Relaxed structures: MgSc3O

In MgSc3O, every Sc atom was replaced by Al, Ga, Y or In. Each began in the structure of MgSc3O, and the atoms and the lattice relaxed within its symmetry.

MgSc3O (Pm-3m), relaxed in TM (VASP):
{"group": "Pm-3m", "cell": {"a": 4.479}, "sites": [["Mg", "1a", 0, 0, 0], ["O", "1b", 0.5, 0.5, 0.5], ["Sc", "3c", 0, 0.5, 0.5]]}

MgAl3O (Pm-3m), unstable to distortion according to a learned potential, relaxed in PBEsol (our DFT code):
{"group": "Pm-3m", "cell": {"a": 4.302}, "sites": [["Al", "3c", 0, 0.5, 0.5], ["Mg", "1a", 0, 0, 0], ["O", "1b", 0.5, 0.5, 0.5]]}

MgAl3O (Pm-3m), unstable to distortion according to a learned potential, relaxed in LDA (VASP):
{"group": "Pm-3m", "cell": {"a": 4.268}, "sites": [["Al", "3c", 0, 0.5, 0.5], ["Mg", "1a", 0, 0, 0], ["O", "1b", 0.5, 0.5, 0.5]]}

MgAl3O (Pm-3m), unstable to distortion according to a learned potential, relaxed in r2SCAN+rVV10 (our DFT code):
{"group": "Pm-3m", "cell": {"a": 4.26}, "sites": [["Al", "3c", 0, 0.5, 0.5], ["Mg", "1a", 0, 0, 0], ["O", "1b", 0.5, 0.5, 0.5]]}

MgAl3O (Pm-3m), unstable to distortion according to a learned potential, relaxed in TM (VASP):
{"group": "Pm-3m", "cell": {"a": 4.264}, "sites": [["Al", "3c", 0, 0.5, 0.5], ["Mg", "1a", 0, 0, 0], ["O", "1b", 0.5, 0.5, 0.5]]}

MgAl3O (Pm-3m), unstable to distortion according to a learned potential, relaxed in HSE06 (our DFT code):
{"group": "Pm-3m", "cell": {"a": 4.317}, "sites": [["Al", "3c", 0, 0.5, 0.5], ["Mg", "1a", 0, 0, 0], ["O", "1b", 0.5, 0.5, 0.5]]}

MgGa3O (Pm-3m), unstable to distortion according to a learned potential, relaxed in PBEsol (our DFT code):
{"group": "Pm-3m", "cell": {"a": 4.424}, "sites": [["Ga", "3c", 0, 0.5, 0.5], ["Mg", "1a", 0, 0, 0], ["O", "1b", 0.5, 0.5, 0.5]]}

MgGa3O (Pm-3m), unstable to distortion according to a learned potential, relaxed in LDA (VASP):
{"group": "Pm-3m", "cell": {"a": 4.374}, "sites": [["Ga", "3c", 0, 0.5, 0.5], ["Mg", "1a", 0, 0, 0], ["O", "1b", 0.5, 0.5, 0.5]]}

MgGa3O (Pm-3m), unstable to distortion according to a learned potential, relaxed in r2SCAN+rVV10 (our DFT code):
{"group": "Pm-3m", "cell": {"a": 4.412}, "sites": [["Ga", "3c", 0, 0.5, 0.5], ["Mg", "1a", 0, 0, 0], ["O", "1b", 0.5, 0.5, 0.5]]}

MgGa3O (Pm-3m), unstable to distortion according to a learned potential, relaxed in TM (VASP):
{"group": "Pm-3m", "cell": {"a": 4.423}, "sites": [["Ga", "3c", 0, 0.5, 0.5], ["Mg", "1a", 0, 0, 0], ["O", "1b", 0.5, 0.5, 0.5]]}

MgGa3O (Pm-3m), unstable to distortion according to a learned potential, relaxed in HSE06 (our DFT code):
{"group": "Pm-3m", "cell": {"a": 4.463}, "sites": [["Ga", "3c", 0, 0.5, 0.5], ["Mg", "1a", 0, 0, 0], ["O", "1b", 0.5, 0.5, 0.5]]}

MgY3O (Pm-3m), relaxed in LDA (VASP):
{"group": "Pm-3m", "cell": {"a": 4.726}, "sites": [["Mg", "1a", 0, 0, 0], ["O", "1b", 0.5, 0.5, 0.5], ["Y", "3c", 0, 0.5, 0.5]]}

MgY3O (Pm-3m), relaxed in r2SCAN+rVV10 (our DFT code):
{"group": "Pm-3m", "cell": {"a": 4.82}, "sites": [["Mg", "1a", 0, 0, 0], ["O", "1b", 0.5, 0.5, 0.5], ["Y", "3c", 0, 0.5, 0.5]]}

MgY3O (Pm-3m), relaxed in TM (VASP):
{"group": "Pm-3m", "cell": {"a": 4.819}, "sites": [["Mg", "1a", 0, 0, 0], ["O", "1b", 0.5, 0.5, 0.5], ["Y", "3c", 0, 0.5, 0.5]]}

MgIn3O (Pm-3m), unstable to distortion according to a learned potential, relaxed in LDA (VASP):
{"group": "Pm-3m", "cell": {"a": 4.731}, "sites": [["In", "3c", 0, 0.5, 0.5], ["Mg", "1a", 0, 0, 0], ["O", "1b", 0.5, 0.5, 0.5]]}

MgIn3O (Pm-3m), unstable to distortion according to a learned potential, relaxed in r2SCAN+rVV10 (our DFT code):
{"group": "Pm-3m", "cell": {"a": 4.775}, "sites": [["In", "3c", 0, 0.5, 0.5], ["Mg", "1a", 0, 0, 0], ["O", "1b", 0.5, 0.5, 0.5]]}

MgIn3O (Pm-3m), unstable to distortion according to a learned potential, relaxed in TM (VASP):
{"group": "Pm-3m", "cell": {"a": 4.762}, "sites": [["In", "3c", 0, 0.5, 0.5], ["Mg", "1a", 0, 0, 0], ["O", "1b", 0.5, 0.5, 0.5]]}

MgY3O (Pm-3m), held on the lattice of MgSc3O, relaxed in r2SCAN (our DFT code):
{"group": "Pm-3m", "cell": {"a": 4.479}, "sites": [["Mg", "1a", 0, 0, 0], ["O", "1b", 0.5, 0.5, 0.5], ["Y", "3c", 0, 0.5, 0.5]]}

MgY3O (Pm-3m), held on the lattice of MgSc3O, relaxed in PBEsol (our DFT code):
{"group": "Pm-3m", "cell": {"a": 4.442}, "sites": [["Mg", "1a", 0, 0, 0], ["O", "1b", 0.5, 0.5, 0.5], ["Y", "3c", 0, 0.5, 0.5]]}

MgY3O (Pm-3m), held on the lattice of MgSc3O, relaxed in LDA (VASP):
{"group": "Pm-3m", "cell": {"a": 4.393}, "sites": [["Mg", "1a", 0, 0, 0], ["O", "1b", 0.5, 0.5, 0.5], ["Y", "3c", 0, 0.5, 0.5]]}

MgY3O (Pm-3m), held on the lattice of MgSc3O, relaxed in r2SCAN+rVV10 (our DFT code):
{"group": "Pm-3m", "cell": {"a": 4.468}, "sites": [["Mg", "1a", 0, 0, 0], ["O", "1b", 0.5, 0.5, 0.5], ["Y", "3c", 0, 0.5, 0.5]]}

MgY3O (Pm-3m), held on the lattice of MgSc3O, relaxed in TM (VASP):
{"group": "Pm-3m", "cell": {"a": 4.48}, "sites": [["Mg", "1a", 0, 0, 0], ["O", "1b", 0.5, 0.5, 0.5], ["Y", "3c", 0, 0.5, 0.5]]}

MgY3O (Pm-3m), held on the lattice of MgSc3O, relaxed in HSE06 (our DFT code):
{"group": "Pm-3m", "cell": {"a": 4.476}, "sites": [["Mg", "1a", 0, 0, 0], ["O", "1b", 0.5, 0.5, 0.5], ["Y", "3c", 0, 0.5, 0.5]]}
